Relaxed structures from a DFT study of the reaction SiH3* → SiH2* + H* (decomposition of an adsorbed fragment; the group's H moves to a surface C atom that is bonded to its site) at two bonded surface atoms (Si-SiH3 and bare C) on otherwise H-covered 4H-SiC(11-20)

They can include metastable forms and reference structures, such as a clean host or a free molecule. Learned potentials proposed many of the starting structures, and made any amorphous part.

A slab (C40H33Si41, net moment 1 μB), relaxed in r2SCAN+rVV10 with the first 32 atoms held:
114
Lattice="10.6518 0 0 0 10.0684 0 0 0 22.5" pbc="T T F"
H 0.185 2.021 6
H 5.511 2.021 6
H 3.736 4.538 6
H 9.062 4.538 6
H 1.59 7.055 6
H 6.916 7.055 6
H 3.365 9.572 6
H 8.691 9.572 6
H 3.172 2.25 6.335
H 8.498 2.25 6.335
H 1.397 4.767 6.335
H 6.723 4.767 6.335
H 3.929 7.284 6.335
H 9.255 7.284 6.335
H 0.379 9.801 6.335
H 5.704 9.801 6.335
Si 2.663 0 7.217
Si 7.989 0 7.217
C 2.663 1.89 7.217
C 7.989 1.89 7.217
Si 0.888 2.517 7.217
Si 6.213 2.517 7.217
C 0.888 4.407 7.217
C 6.213 4.407 7.217
Si 4.438 5.034 7.217
Si 9.764 5.034 7.217
C 4.438 6.924 7.217
C 9.764 6.924 7.217
Si 0.888 7.551 7.217
Si 6.213 7.551 7.217
C 0.888 9.441 7.217
C 6.213 9.441 7.217
Si 5.316 0.004 8.739
Si 10.643 0.004 8.738
C -0.001 1.895 8.743
C 5.324 1.894 8.743
Si 3.555 2.521 8.741
Si 8.88 2.521 8.739
C 8.881 4.402 8.743
Si 1.785 5.038 8.74
Si 7.111 5.039 8.733
C 1.777 6.929 8.742
C 7.103 6.929 8.741
Si 3.546 7.554 8.739
Si 8.873 7.556 8.738
C 3.546 9.436 8.745
C 8.872 9.437 8.744
C 3.555 4.402 8.752
Si 2.659 0.003 10.279
Si 7.983 0.002 10.278
C 2.665 1.897 10.277
C 7.988 1.895 10.275
Si 0.891 2.52 10.279
Si 6.215 2.518 10.28
C 0.893 4.406 10.275
C 6.215 4.405 10.264
Si 4.442 5.037 10.293
Si 9.771 5.038 10.275
C 4.437 6.928 10.276
C 9.764 6.93 10.272
Si 0.885 7.554 10.277
Si 6.21 7.553 10.275
C 0.884 9.441 10.273
C 6.208 9.439 10.274
Si 10.644 0.004 11.808
C 5.322 1.883 11.817
C 10.648 1.892 11.813
Si 3.554 2.52 11.819
Si 8.881 2.524 11.808
C 3.539 4.403 11.843
C 8.881 4.404 11.808
Si 1.77 5.038 11.819
Si 7.123 5.048 11.797
C 1.775 6.926 11.814
C 7.108 6.929 11.805
Si 3.544 7.557 11.807
Si 8.874 7.56 11.807
C 3.547 9.437 11.816
C 8.875 9.44 11.814
Si 5.32 10.062 11.815
C 6.13 4.349 13.181
Si 2.651 0.008 13.338
Si 7.987 0.013 13.341
C 2.638 1.878 13.316
C 7.981 1.886 13.321
Si 0.887 2.522 13.338
Si 6.233 2.522 13.344
C 0.847 4.386 13.318
Si 9.752 5.049 13.342
C 4.457 6.939 13.315
C 9.776 6.921 13.317
Si 6.218 7.547 13.334
Si 0.876 7.559 13.334
C 0.906 9.42 13.31
C 6.244 9.414 13.317
Si 4.443 5.064 13.388
H 3.149 2.233 14.218
H 8.491 2.255 14.218
H 1.346 4.744 14.228
H 3.96 7.345 14.206
H 9.269 7.294 14.214
H 0.394 9.768 14.217
H 5.728 9.756 14.224
H 0.198 2.049 14.576
H 5.538 2.07 14.586
H 9.042 4.585 14.568
H 6.9 7.044 14.563
H 1.565 7.096 14.572
H 3.336 9.611 14.58
H 8.678 9.618 14.579
Si 3.798 4.646 15.621
H 3.589 3.238 16.046
H 2.586 5.419 16.01
H 4.941 5.195 16.402
